Relaxed structures: Ia-3 Sc2O3(100) on Pnna GeAsSe(001)

1 cell of Sc2O3(100) on 2 of GeAsSe(001), with [001] along [100]; the film is strained by +3.5% and +3.5% in the plane and −3.2% along its normal. The learned potential PET-MAD placed the film on the substrate, for up to three pairs of terminations. DFT then relaxed up to 6 Å on each side of the interface, with the rest of the substrate held and the rest of the film rigid, and the same atoms of each slab alone.

The interface (32 As, 32 Ge, 96 O, 64 Sc and 32 Se atoms), relaxed in r2SCAN+rVV10:
256
Lattice="10.1823 0 0 0 10.1889 0 0 0 56" pbc="T T F"
Se 4.739 1.583 6.603
Se 9.83 1.583 6.603
Se 2.9 8.609 6.601
Se 7.992 8.609 6.601
As 2.148 4.232 6.879
As 7.239 4.232 6.879
As 0.402 5.965 6.877
As 5.493 5.965 6.877
Ge 3.823 0 8.085
Ge 8.914 0 8.085
Ge 1.03 2.556 8.277
Ge 6.122 2.556 8.277
Ge 1.521 7.64 8.279
Ge 6.612 7.64 8.279
Ge 3.821 5.096 8.481
Ge 8.912 5.096 8.481
As 2.145 0.879 9.677
As 7.237 0.879 9.677
As 0.406 9.315 9.683
As 5.497 9.315 9.683
Se 4.718 3.491 9.957
Se 9.809 3.491 9.957
Se 2.925 6.698 9.956
Se 8.016 6.698 9.956
Se 2.181 3.502 12.58
Se 7.272 3.502 12.58
Se 0.365 6.687 12.58
Se 5.456 6.687 12.58
As 4.691 0.873 12.815
As 9.783 0.873 12.815
As 2.945 9.316 12.815
As 8.037 9.316 12.815
Ge 1.273 5.094 14.066
Ge 6.364 5.094 14.066
Ge 3.595 2.547 14.241
Ge 8.687 2.547 14.241
Ge 4.041 7.642 14.241
Ge 9.133 7.642 14.241
Ge 1.273 0 14.417
Ge 6.364 0 14.417
As 4.691 4.222 15.668
As 9.783 4.222 15.668
As 2.945 5.967 15.668
As 8.037 5.967 15.668
Se 2.181 1.592 15.902
Se 7.272 1.592 15.902
Se 0.365 8.597 15.902
Se 5.456 8.597 15.902
Se 4.726 1.592 18.501
Se 9.818 1.592 18.501
Se 2.91 8.597 18.501
Se 8.002 8.597 18.501
As 2.146 4.222 18.736
As 7.237 4.222 18.736
As 0.4 5.967 18.736
As 5.491 5.967 18.736
Ge 3.818 0 19.987
Ge 8.909 0 19.987
Ge 1.05 2.547 20.163
Ge 6.141 2.547 20.163
Ge 1.496 7.642 20.163
Ge 6.587 7.642 20.163
Ge 3.818 5.094 20.338
Ge 8.909 5.094 20.338
As 2.146 0.873 21.589
As 7.237 0.873 21.589
As 0.4 9.316 21.589
As 5.491 9.316 21.589
Se 4.726 3.502 21.824
Se 9.818 3.502 21.824
Se 2.91 6.687 21.824
Se 8.002 6.687 21.824
Se 7.17 3.393 24.442
Se 0.521 6.575 24.372
Se 5.351 6.57 24.424
As 9.865 0.853 24.512
As 8.062 9.261 24.521
Se 2.158 3.143 24.584
As 3.055 9.409 24.832
As 4.656 1.069 25.069
Ge 1.332 4.861 25.838
Ge 9.079 7.45 25.831
Ge 8.832 2.576 25.912
Ge 6.277 4.996 25.941
Ge 4.052 7.569 26.134
Ge 1.256 0.107 26.236
Ge 6.474 10.045 26.221
Ge 3.974 2.096 27.218
As 9.768 4.199 27.485
As 2.86 5.918 27.514
As 8.036 5.926 27.454
Se 0.213 8.554 27.566
Se 7.684 1.374 27.65
Se 5.652 8.372 27.737
As 4.757 4.39 27.814
Se 1.785 1.54 28.041
O 4.77 1.179 28.527
Sc 3.929 9.792 29.747
Sc 8.947 9.851 29.714
Sc 1.053 7.163 30.015
Sc 5.965 2.043 30.055
O 2.26 8.919 30.41
O 7.305 0.337 30.497
O 9.981 5.715 30.466
O 10.012 0.932 30.631
O 4.652 3.483 30.595
O 6.996 6.108 30.668
O 4.923 8.441 30.692
O 9.757 8.392 30.843
O 7.303 3.096 31.076
O 4.705 0.851 31.18
O 2.281 6.165 31.161
Sc 6.107 4.712 31.674
Sc 8.488 6.733 31.685
Sc 8.583 1.808 31.915
Sc 0.9 4.839 31.92
Sc 3.582 7.524 31.932
Sc 0.979 9.806 31.894
Sc 3.712 2.471 32.042
Sc 6.087 9.616 31.97
O 2.372 0.904 32.71
O 9.759 3.338 32.725
O 7.528 8.373 32.746
O 4.672 5.966 32.754
O 7.069 0.924 33.147
O 2.333 3.647 33.066
O 1.946 8.373 33.114
O 5.11 3.219 33.211
O 7.442 5.621 33.244
O 10.173 6.073 33.152
O 9.835 0.594 33.289
O 4.74 8.661 33.353
Sc 0.982 2.12 33.88
Sc 6.13 7.125 33.908
Sc 3.932 4.677 34.236
Sc 8.97 4.653 34.251
Sc 3.168 9.73 34.268
Sc 8.272 9.717 34.253
Sc 6.106 2.086 34.623
Sc 0.985 7.2 34.598
O 4.742 0.566 35.237
O 7.445 3.611 35.239
O 2.361 5.662 35.239
O 9.824 8.703 35.239
O 1.986 0.957 35.377
O 0.019 3.22 35.376
O 5.104 6.061 35.38
O 7.082 8.305 35.379
O 7.498 0.87 35.773
O 4.689 3.308 35.774
O 9.782 5.961 35.773
O 2.404 8.405 35.773
Sc 3.546 1.735 36.63
Sc 8.639 2.443 36.632
Sc 1 4.636 36.633
Sc 6.094 4.638 36.63
Sc 3.544 6.83 36.631
Sc 8.64 7.537 36.631
Sc 1.001 9.73 36.629
Sc 6.096 9.731 36.632
O 9.783 0.869 37.488
O 2.405 3.31 37.49
O 7.497 5.965 37.489
O 4.689 8.402 37.487
O 5.104 0.965 37.883
O 7.081 3.211 37.882
O 1.984 6.052 37.884
O 0.019 8.317 37.885
O 2.361 0.565 38.022
O 9.825 3.611 38.021
O 4.74 5.66 38.024
O 7.446 8.706 38.023
Sc 1.002 2.088 38.665
Sc 6.094 7.183 38.663
Sc 3.181 4.636 39.013
Sc 8.272 4.635 39.013
Sc 3.916 9.727 39.013
Sc 9.007 9.73 39.014
Sc 6.092 2.088 39.362
Sc 1.002 7.184 39.363
O 7.453 0.567 40.004
O 4.733 3.609 40.005
O 9.834 5.66 40.002
O 2.354 8.706 40.004
O 0.013 0.966 40.145
O 1.991 3.21 40.144
O 7.077 6.051 40.143
O 5.11 8.314 40.141
O 4.691 0.867 40.539
O 7.495 3.311 40.538
O 2.407 5.964 40.538
O 9.78 8.402 40.539
Sc 8.635 1.736 41.397
Sc 3.549 2.442 41.396
Sc 1.005 4.636 41.397
Sc 6.092 4.636 41.394
Sc 8.637 6.829 41.395
Sc 3.548 7.537 41.397
Sc 1.002 9.732 41.395
Sc 6.091 9.73 41.399
O 2.406 0.87 42.254
O 9.78 3.307 42.253
O 4.691 5.963 42.254
O 7.496 8.405 42.256
O 7.075 0.958 42.649
O 0.013 6.059 42.648
O 1.99 8.305 42.648
O 5.11 3.222 42.651
O 9.831 0.566 42.789
O 2.355 3.612 42.788
O 7.452 5.659 42.787
O 4.734 8.706 42.787
Sc 0.992 2.092 43.407
Sc 6.11 7.16 43.433
Sc 3.927 4.638 43.762
Sc 9.004 4.643 43.78
Sc 3.157 9.694 43.771
Sc 8.318 9.704 43.758
Sc 6.136 2.061 44.141
Sc 0.94 7.256 44.104
O 2.347 5.725 44.661
O 1.983 0.942 44.816
O 7.447 3.582 44.765
O 9.83 8.747 44.758
O 4.778 0.533 44.941
O 0.029 3.257 44.882
O 7.101 8.289 44.863
O 5.133 5.977 44.966
O 7.547 0.832 45.295
O 4.746 3.255 45.33
O 9.758 5.999 45.281
O 2.416 8.425 45.258
Sc 3.39 1.679 45.982
Sc 8.76 2.329 46.134
Sc 1.021 4.765 46.056
Sc 3.446 6.895 46.054
Sc 6.214 9.554 46.066
Sc 6.098 4.501 46.153
Sc 8.836 7.679 46.335
Sc 1.01 9.717 46.398
O 2.405 3.32 46.752
O 4.811 8.197 46.833
O 10.01 1.105 47.028
O 7.604 6.001 47.209
O 2.207 5.941 47.34
O 0.135 8.267 47.335
O 7.293 3.222 47.43
O 2.484 0.702 47.458
O 9.975 3.827 47.548
O 7.301 8.681 47.532
O 5.023 5.359 47.832
Sc 6.07 7.199 47.876
Sc 1.281 2.197 48.077
Sc 3.17 4.508 48.241
Sc 8.372 4.522 48.239
O 2.178 3.351 49.406

The strained slab of Ia-3 Sc2O3(100) alone (96 O and 64 Sc atoms), relaxed in r2SCAN+rVV10:
160
Lattice="10.1823 0 0 0 10.1889 0 0 0 34.56" pbc="T T F"
O 4.911 0.814 6.884
Sc 3.925 9.83 8.039
Sc 8.905 9.831 8.054
Sc 5.808 1.962 8.215
Sc 1.022 7.159 8.411
O 2.074 8.992 8.48
O 7.298 0.33 8.745
O 4.598 3.466 8.835
O 9.968 5.688 8.767
O 9.98 0.937 8.869
O 6.96 6.09 8.962
O 4.888 8.415 8.966
O 9.671 8.366 9.104
O 7.255 3.05 9.27
O 4.685 0.844 9.531
O 2.275 6.163 9.461
Sc 6.08 4.638 9.894
Sc 8.442 6.691 9.968
Sc 8.513 1.828 10.154
Sc 0.881 4.801 10.216
Sc 3.642 7.465 10.24
Sc 6.064 9.597 10.238
Sc 0.984 9.836 10.151
Sc 3.705 2.48 10.31
O 2.348 0.902 10.967
O 9.731 3.327 10.994
O 4.676 5.931 11.036
O 7.514 8.36 11.016
O 1.947 8.37 11.335
O 7.059 0.91 11.412
O 2.314 3.633 11.356
O 10.177 6.059 11.432
O 9.826 0.575 11.536
O 5.112 3.218 11.476
O 7.441 5.599 11.532
O 4.741 8.634 11.639
Sc 0.958 2.103 12.15
Sc 6.143 7.098 12.187
Sc 8.96 4.641 12.531
Sc 3.929 4.655 12.518
Sc 3.163 9.718 12.532
Sc 8.267 9.706 12.512
Sc 6.101 2.072 12.887
Sc 0.979 7.189 12.862
O 4.738 0.552 13.505
O 7.44 3.597 13.507
O 2.357 5.647 13.507
O 9.819 8.689 13.507
O 1.981 0.943 13.645
O 0.014 3.206 13.644
O 5.099 6.046 13.648
O 7.077 8.29 13.647
O 7.493 0.855 14.041
O 4.684 3.293 14.042
O 9.777 5.947 14.041
O 2.399 8.391 14.041
Sc 3.541 1.72 14.898
Sc 8.634 2.429 14.9
Sc 0.995 4.621 14.901
Sc 6.089 4.623 14.898
Sc 3.539 6.816 14.899
Sc 8.635 7.522 14.899
Sc 0.996 9.716 14.897
Sc 6.091 9.716 14.9
O 9.778 0.855 15.756
O 2.4 3.296 15.758
O 7.493 5.95 15.757
O 4.684 8.387 15.755
O 5.099 0.95 16.151
O 7.076 3.196 16.151
O 1.979 6.038 16.152
O 0.014 8.302 16.154
O 2.356 0.55 16.29
O 9.82 3.597 16.29
O 4.735 5.646 16.292
O 7.441 8.692 16.291
Sc 0.997 2.073 16.934
Sc 6.089 7.169 16.931
Sc 3.176 4.622 17.281
Sc 8.267 4.621 17.281
Sc 3.911 9.713 17.281
Sc 9.002 9.716 17.282
Sc 6.087 2.074 17.63
Sc 0.997 7.169 17.631
O 7.448 0.553 18.273
O 4.728 3.594 18.273
O 9.829 5.646 18.271
O 2.349 8.691 18.272
O 0.008 0.952 18.413
O 1.986 3.196 18.412
O 7.073 6.037 18.411
O 5.105 8.3 18.409
O 4.686 0.853 18.807
O 7.49 3.297 18.806
O 2.402 5.949 18.806
O 9.775 8.388 18.808
Sc 8.63 1.721 19.665
Sc 3.544 2.428 19.665
Sc 1 4.622 19.665
Sc 6.087 4.621 19.662
Sc 8.633 6.815 19.663
Sc 3.543 7.523 19.665
Sc 0.998 9.718 19.664
Sc 6.086 9.716 19.667
O 2.401 0.856 20.522
O 9.775 3.293 20.521
O 4.686 5.949 20.522
O 7.491 8.39 20.524
O 7.07 0.943 20.917
O 5.105 3.208 20.919
O 0.008 6.045 20.916
O 1.985 8.291 20.916
O 9.826 0.551 21.057
O 2.35 3.598 21.056
O 7.447 5.645 21.055
O 4.729 8.691 21.055
Sc 0.987 2.077 21.675
Sc 6.105 7.146 21.701
Sc 3.922 4.623 22.03
Sc 8.999 4.628 22.048
Sc 3.152 9.68 22.039
Sc 8.313 9.69 22.026
Sc 6.131 2.047 22.409
Sc 0.935 7.242 22.372
O 2.342 5.71 22.929
O 7.442 3.567 23.033
O 9.825 8.733 23.026
O 1.978 0.927 23.084
O 7.097 8.274 23.131
O 4.773 0.519 23.209
O 0.025 3.242 23.15
O 5.128 5.962 23.234
O 9.753 5.984 23.549
O 2.411 8.411 23.526
O 7.542 0.818 23.563
O 4.742 3.24 23.598
Sc 3.385 1.665 24.25
Sc 1.017 4.75 24.324
Sc 3.441 6.881 24.323
Sc 6.209 9.54 24.334
Sc 8.755 2.315 24.402
Sc 6.093 4.487 24.421
Sc 8.831 7.664 24.603
Sc 1.005 9.703 24.666
O 2.4 3.305 25.02
O 4.806 8.183 25.101
O 10.005 1.091 25.296
O 7.599 5.986 25.477
O 2.202 5.926 25.608
O 0.13 8.252 25.603
O 2.479 0.688 25.726
O 7.288 3.207 25.698
O 9.97 3.813 25.816
O 7.296 8.666 25.8
O 5.018 5.344 26.1
Sc 6.065 7.185 26.144
Sc 1.276 2.183 26.345
Sc 3.165 4.494 26.509
Sc 8.367 4.508 26.507
O 2.173 3.337 27.674

The interface (32 As, 32 Ge, 96 O, 64 Sc and 32 Se atoms), relaxed in r2SCAN+rVV10:
256
Lattice="10.1823 0 0 0 10.1889 0 0 0 57.6" pbc="T T F"
Se 4.739 1.583 7.236
Se 9.83 1.583 7.236
Se 2.9 8.609 7.234
Se 7.992 8.609 7.234
As 2.148 4.232 7.512
As 7.239 4.232 7.512
As 0.402 5.965 7.51
As 5.493 5.965 7.51
Ge 3.823 0 8.718
Ge 8.914 0 8.718
Ge 1.03 2.556 8.91
Ge 6.122 2.556 8.91
Ge 1.521 7.64 8.912
Ge 6.612 7.64 8.912
Ge 3.821 5.096 9.114
Ge 8.912 5.096 9.114
As 2.145 0.879 10.31
As 7.237 0.879 10.31
As 0.406 9.315 10.316
As 5.497 9.315 10.316
Se 4.718 3.491 10.59
Se 9.809 3.491 10.59
Se 2.925 6.698 10.589
Se 8.016 6.698 10.589
Se 2.181 3.502 13.213
Se 7.272 3.502 13.213
Se 0.365 6.687 13.213
Se 5.456 6.687 13.213
As 4.691 0.873 13.448
As 9.783 0.873 13.448
As 2.945 9.316 13.448
As 8.037 9.316 13.448
Ge 1.273 5.094 14.699
Ge 6.364 5.094 14.699
Ge 3.595 2.547 14.874
Ge 8.687 2.547 14.874
Ge 4.041 7.642 14.874
Ge 9.133 7.642 14.874
Ge 1.273 0 15.05
Ge 6.364 0 15.05
As 4.691 4.222 16.301
As 9.783 4.222 16.301
As 2.945 5.967 16.301
As 8.037 5.967 16.301
Se 2.181 1.592 16.536
Se 7.272 1.592 16.536
Se 0.365 8.597 16.536
Se 5.456 8.597 16.536
Se 4.726 1.592 19.134
Se 9.818 1.592 19.134
Se 2.91 8.597 19.134
Se 8.002 8.597 19.134
As 2.146 4.222 19.369
As 7.237 4.222 19.369
As 0.4 5.967 19.369
As 5.491 5.967 19.369
Ge 3.818 0 20.62
Ge 8.909 0 20.62
Ge 1.05 2.547 20.796
Ge 6.141 2.547 20.796
Ge 1.496 7.642 20.796
Ge 6.587 7.642 20.796
Ge 3.818 5.094 20.971
Ge 8.909 5.094 20.971
As 2.146 0.873 22.222
As 7.237 0.873 22.222
As 0.4 9.316 22.222
As 5.491 9.316 22.222
Se 4.726 3.502 22.457
Se 9.818 3.502 22.457
Se 2.91 6.687 22.457
Se 8.002 6.687 22.457
Se 0.234 6.598 24.975
As 8.106 9.15 24.995
Se 2.229 3.395 25.081
Se 6.938 3.554 25.175
As 9.681 0.842 25.27
As 4.465 0.787 25.356
Se 5.056 6.771 25.543
As 2.897 9.167 25.758
Ge 1.014 4.918 26.362
Ge 6.567 0.148 26.498
Ge 8.992 7.55 26.638
Ge 8.056 2.159 26.76
Ge 6.103 5.107 26.752
Ge 3.53 2.491 26.88
Ge 1.063 0.04 26.977
Ge 3.954 8.041 27.66
As 9.57 3.998 27.921
As 2.737 5.827 27.884
As 8.009 5.859 28.168
As 4.505 4.176 28.396
Se 0.032 8.633 28.388
Se 6.165 8.867 28.371
Se 2.03 1.576 28.518
Se 6.714 2.498 28.777
O 1.839 5.836 29.438
O 3.447 8.455 29.41
Sc 0.491 4.619 30.564
Sc 4.619 9.821 30.561
Sc 2.55 7.272 30.831
Sc 7.639 2.148 31.096
O 6.292 0.454 31.535
O 9.002 3.806 31.499
O 3.612 0.944 31.602
O 1.506 3.349 31.595
O 3.879 5.849 31.635
O 1.241 8.666 31.645
O 1.137 5.99 31.985
O 3.956 8.512 32.021
O 8.915 1.077 32.197
O 6.423 3.173 32.252
Sc 5.033 1.764 32.847
Sc 0.08 2.502 32.846
Sc 2.631 4.658 32.759
Sc 2.493 9.845 32.777
Sc 7.715 4.532 32.972
Sc 4.845 6.932 32.983
Sc 0.271 7.559 32.981
Sc 7.597 9.947 32.971
O 3.965 3.363 33.741
O 9.051 6.017 33.732
O 6.255 8.456 33.734
O 1.147 0.937 33.756
O 6.275 5.727 34.048
O 9.028 8.744 34.059
O 6.648 1.007 34.187
O 8.668 3.273 34.176
O 3.479 6.091 34.207
O 1.636 8.387 34.212
O 3.905 0.64 34.286
O 1.215 3.659 34.275
Sc 7.651 7.239 34.822
Sc 2.558 2.152 34.905
Sc 4.724 4.654 35.227
Sc 0.395 9.822 35.238
Sc 9.863 4.692 35.259
Sc 5.446 9.785 35.261
Sc 7.651 2.144 35.629
Sc 2.56 7.24 35.675
O 9.011 0.624 36.244
O 6.292 3.666 36.245
O 1.21 5.718 36.242
O 3.913 8.763 36.244
O 1.571 1.023 36.385
O 3.549 3.268 36.384
O 8.636 6.109 36.382
O 6.669 8.371 36.381
O 6.25 0.924 36.778
O 9.054 3.368 36.778
O 3.966 6.021 36.778
O 1.156 8.46 36.779
Sc 0.011 1.793 37.636
Sc 5.107 2.499 37.636
Sc 2.563 4.693 37.637
Sc 7.65 4.693 37.634
Sc 0.014 6.886 37.635
Sc 5.107 7.595 37.637
Sc 2.561 9.789 37.635
Sc 7.649 9.787 37.639
O 3.965 0.927 38.494
O 1.156 3.365 38.492
O 6.25 6.021 38.493
O 9.055 8.462 38.496
O 8.634 1.015 38.889
O 6.669 3.28 38.891
O 1.571 6.116 38.888
O 3.549 8.363 38.888
O 1.207 0.623 39.029
O 3.913 3.669 39.028
O 9.011 5.716 39.027
O 6.293 8.763 39.027
Sc 2.561 2.146 39.669
Sc 7.651 7.239 39.671
Sc 0.383 4.69 40.018
Sc 5.474 4.693 40.019
Sc 4.739 9.787 40.018
Sc 9.831 9.788 40.018
Sc 7.652 2.146 40.368
Sc 2.559 7.24 40.367
O 6.301 0.623 41.008
O 9.004 3.668 41.009
O 3.92 5.719 41.01
O 1.2 8.76 41.01
O 3.545 1.014 41.148
O 1.578 3.277 41.146
O 8.64 8.362 41.149
O 6.663 6.118 41.15
O 9.057 0.927 41.543
O 6.247 3.365 41.545
O 1.158 6.019 41.544
O 3.963 8.463 41.543
Sc 5.105 1.792 42.4
Sc 0.016 2.5 42.402
Sc 2.558 4.693 42.404
Sc 7.652 4.695 42.401
Sc 5.102 6.887 42.402
Sc 0.016 7.594 42.402
Sc 2.559 9.787 42.399
Sc 7.655 9.788 42.402
O 1.159 0.926 43.259
O 3.964 3.368 43.261
O 9.056 6.022 43.259
O 6.247 8.459 43.258
O 6.663 1.022 43.653
O 8.64 3.268 43.653
O 3.542 6.109 43.654
O 1.578 8.374 43.656
O 3.92 0.622 43.792
O 1.201 3.669 43.792
O 6.298 5.718 43.794
O 9.004 8.764 43.793
Sc 2.56 2.144 44.412
Sc 7.652 7.239 44.371
Sc 4.77 4.701 44.78
Sc 9.815 4.657 44.782
Sc 0.352 9.778 44.781
Sc 5.488 9.82 44.781
Sc 7.651 2.145 45.096
Sc 2.561 7.241 45.228
O 9.003 0.675 45.701
O 6.298 3.616 45.701
O 8.582 6.056 45.807
O 6.72 8.423 45.806
O 1.549 1 45.897
O 3.57 3.291 45.897
O 1.18 5.704 45.987
O 3.939 8.778 45.985
O 6.221 0.939 46.279
O 9.079 3.354 46.279
O 3.901 6.03 46.339
O 1.217 8.454 46.337
Sc 10.07 1.785 47.147
Sc 5.231 2.505 47.148
Sc 2.593 4.55 47.068
Sc 9.91 6.889 47.054
Sc 5.39 7.591 47.053
Sc 2.527 9.931 47.07
Sc 7.754 4.658 47.265
Sc 7.546 9.821 47.262
O 3.814 1.154 47.846
O 1.304 3.138 47.84
O 6.269 5.967 47.765
O 9.036 8.516 47.768
O 8.748 0.919 48.403
O 6.548 3.376 48.407
O 8.973 5.821 48.425
O 6.326 8.659 48.421
O 1.381 0.407 48.731
O 3.735 3.887 48.728
Sc 2.557 2.146 48.918
Sc 5.549 4.856 49.284
Sc 9.744 9.631 49.289
Sc 7.648 7.241 49.419
O 6.434 6.045 50.438
O 8.861 8.433 50.438

The strained slab of Ia-3 Sc2O3(100) alone (96 O and 64 Sc atoms), relaxed in r2SCAN+rVV10:
160
Lattice="10.1823 0 0 0 10.1889 0 0 0 34.56" pbc="T T F"
O 1.288 5.976 6.853
O 3.665 8.388 6.853
Sc 2.477 7.182 7.875
Sc 0.393 4.78 7.995
Sc 4.562 9.581 7.996
Sc 7.568 2.086 8.358
O 6.38 0.348 8.592
O 8.758 3.824 8.593
O 3.567 0.856 8.896
O 1.388 3.317 8.895
O 3.807 5.761 8.876
O 1.147 8.601 8.877
O 8.812 1.106 9.457
O 6.324 3.066 9.457
O 1.085 5.902 9.527
O 3.869 8.459 9.527
Sc 2.576 4.601 10.034
Sc 2.378 9.761 10.035
Sc 4.902 1.719 10.147
Sc 0.052 2.454 10.146
Sc 7.602 4.479 10.224
Sc 4.736 6.83 10.243
Sc 0.219 7.531 10.244
Sc 7.535 9.882 10.224
O 1.048 0.883 11.021
O 3.906 3.29 11.02
O 8.913 5.965 10.966
O 6.224 8.396 10.965
O 6.185 5.643 11.318
O 8.951 8.718 11.318
O 6.558 0.943 11.411
O 8.578 3.229 11.411
O 3.403 6.002 11.49
O 1.551 8.36 11.491
O 3.828 0.603 11.594
O 1.126 3.569 11.593
Sc 7.568 7.181 12.07
Sc 2.476 2.086 12.197
Sc 4.643 4.599 12.51
Sc 9.776 4.645 12.513
Sc 5.362 9.716 12.513
Sc 0.31 9.762 12.511
Sc 7.568 2.085 12.887
Sc 2.477 7.181 12.928
O 8.927 0.565 13.507
O 6.208 3.606 13.507
O 1.126 5.658 13.505
O 3.829 8.703 13.507
O 1.487 0.964 13.648
O 3.465 3.208 13.647
O 8.552 6.049 13.645
O 6.585 8.312 13.644
O 6.165 0.864 14.041
O 8.97 3.308 14.041
O 3.881 5.961 14.041
O 1.072 8.4 14.042
Sc 10.109 1.733 14.899
Sc 5.023 2.44 14.899
Sc 2.479 4.634 14.9
Sc 7.566 4.633 14.897
Sc 10.112 6.827 14.898
Sc 5.023 7.535 14.9
Sc 2.477 9.73 14.898
Sc 7.566 9.728 14.901
O 3.881 0.868 15.757
O 1.072 3.305 15.755
O 6.166 5.961 15.756
O 8.971 8.402 15.758
O 8.55 0.955 16.152
O 6.585 3.22 16.153
O 1.487 6.057 16.151
O 3.465 8.303 16.15
O 1.123 0.563 16.292
O 3.829 3.609 16.291
O 8.927 5.657 16.29
O 6.209 8.703 16.289
Sc 2.477 2.086 16.931
Sc 7.567 7.18 16.933
Sc 0.299 4.63 17.281
Sc 5.39 4.633 17.282
Sc 4.655 9.727 17.281
Sc 9.747 9.728 17.281
Sc 7.568 2.087 17.631
Sc 2.475 7.18 17.63
O 6.217 0.564 18.27
O 8.92 3.609 18.272
O 3.836 5.659 18.273
O 1.117 8.7 18.273
O 3.461 0.954 18.411
O 1.494 3.217 18.409
O 6.579 6.058 18.413
O 8.556 8.302 18.412
O 8.973 0.867 18.806
O 6.163 3.305 18.808
O 1.074 5.959 18.807
O 3.879 8.403 18.806
Sc 5.021 1.732 19.663
Sc 10.114 2.44 19.665
Sc 2.474 4.633 19.667
Sc 7.568 4.635 19.663
Sc 5.018 6.827 19.665
Sc 10.115 7.534 19.664
Sc 2.475 9.727 19.662
Sc 7.571 9.728 19.665
O 1.075 0.866 20.522
O 3.88 3.308 20.524
O 8.972 5.962 20.522
O 6.163 8.399 20.52
O 6.579 0.962 20.916
O 8.556 3.208 20.916
O 3.458 6.05 20.917
O 1.494 8.314 20.919
O 3.836 0.562 21.055
O 1.117 3.609 21.055
O 6.214 5.658 21.057
O 8.92 8.704 21.056
Sc 7.568 7.179 21.634
Sc 2.476 2.084 21.675
Sc 4.686 4.641 22.043
Sc 9.731 4.598 22.045
Sc 0.268 9.718 22.044
Sc 5.404 9.761 22.044
Sc 7.567 2.086 22.359
Sc 2.477 7.181 22.491
O 8.919 0.615 22.964
O 6.214 3.557 22.963
O 8.498 5.996 23.07
O 6.636 8.363 23.069
O 1.465 0.94 23.16
O 3.486 3.232 23.159
O 1.096 5.644 23.25
O 3.855 8.719 23.248
O 6.137 0.879 23.542
O 8.995 3.294 23.542
O 3.817 5.97 23.602
O 1.133 8.394 23.6
Sc 2.509 4.491 24.331
Sc 9.826 6.83 24.317
Sc 5.306 7.532 24.316
Sc 2.443 9.871 24.333
Sc 9.986 1.725 24.409
Sc 5.147 2.446 24.411
Sc 7.67 4.598 24.527
Sc 7.462 9.761 24.525
O 6.185 5.907 25.028
O 8.952 8.456 25.031
O 3.73 1.094 25.109
O 1.22 3.078 25.103
O 8.664 0.859 25.665
O 6.464 3.316 25.67
O 8.889 5.761 25.688
O 6.242 8.6 25.684
O 1.297 0.347 25.993
O 3.651 3.827 25.991
Sc 2.473 2.086 26.181
Sc 5.465 4.797 26.547
Sc 9.66 9.571 26.552
Sc 7.564 7.181 26.682
O 6.35 5.986 27.7
O 8.777 8.373 27.701
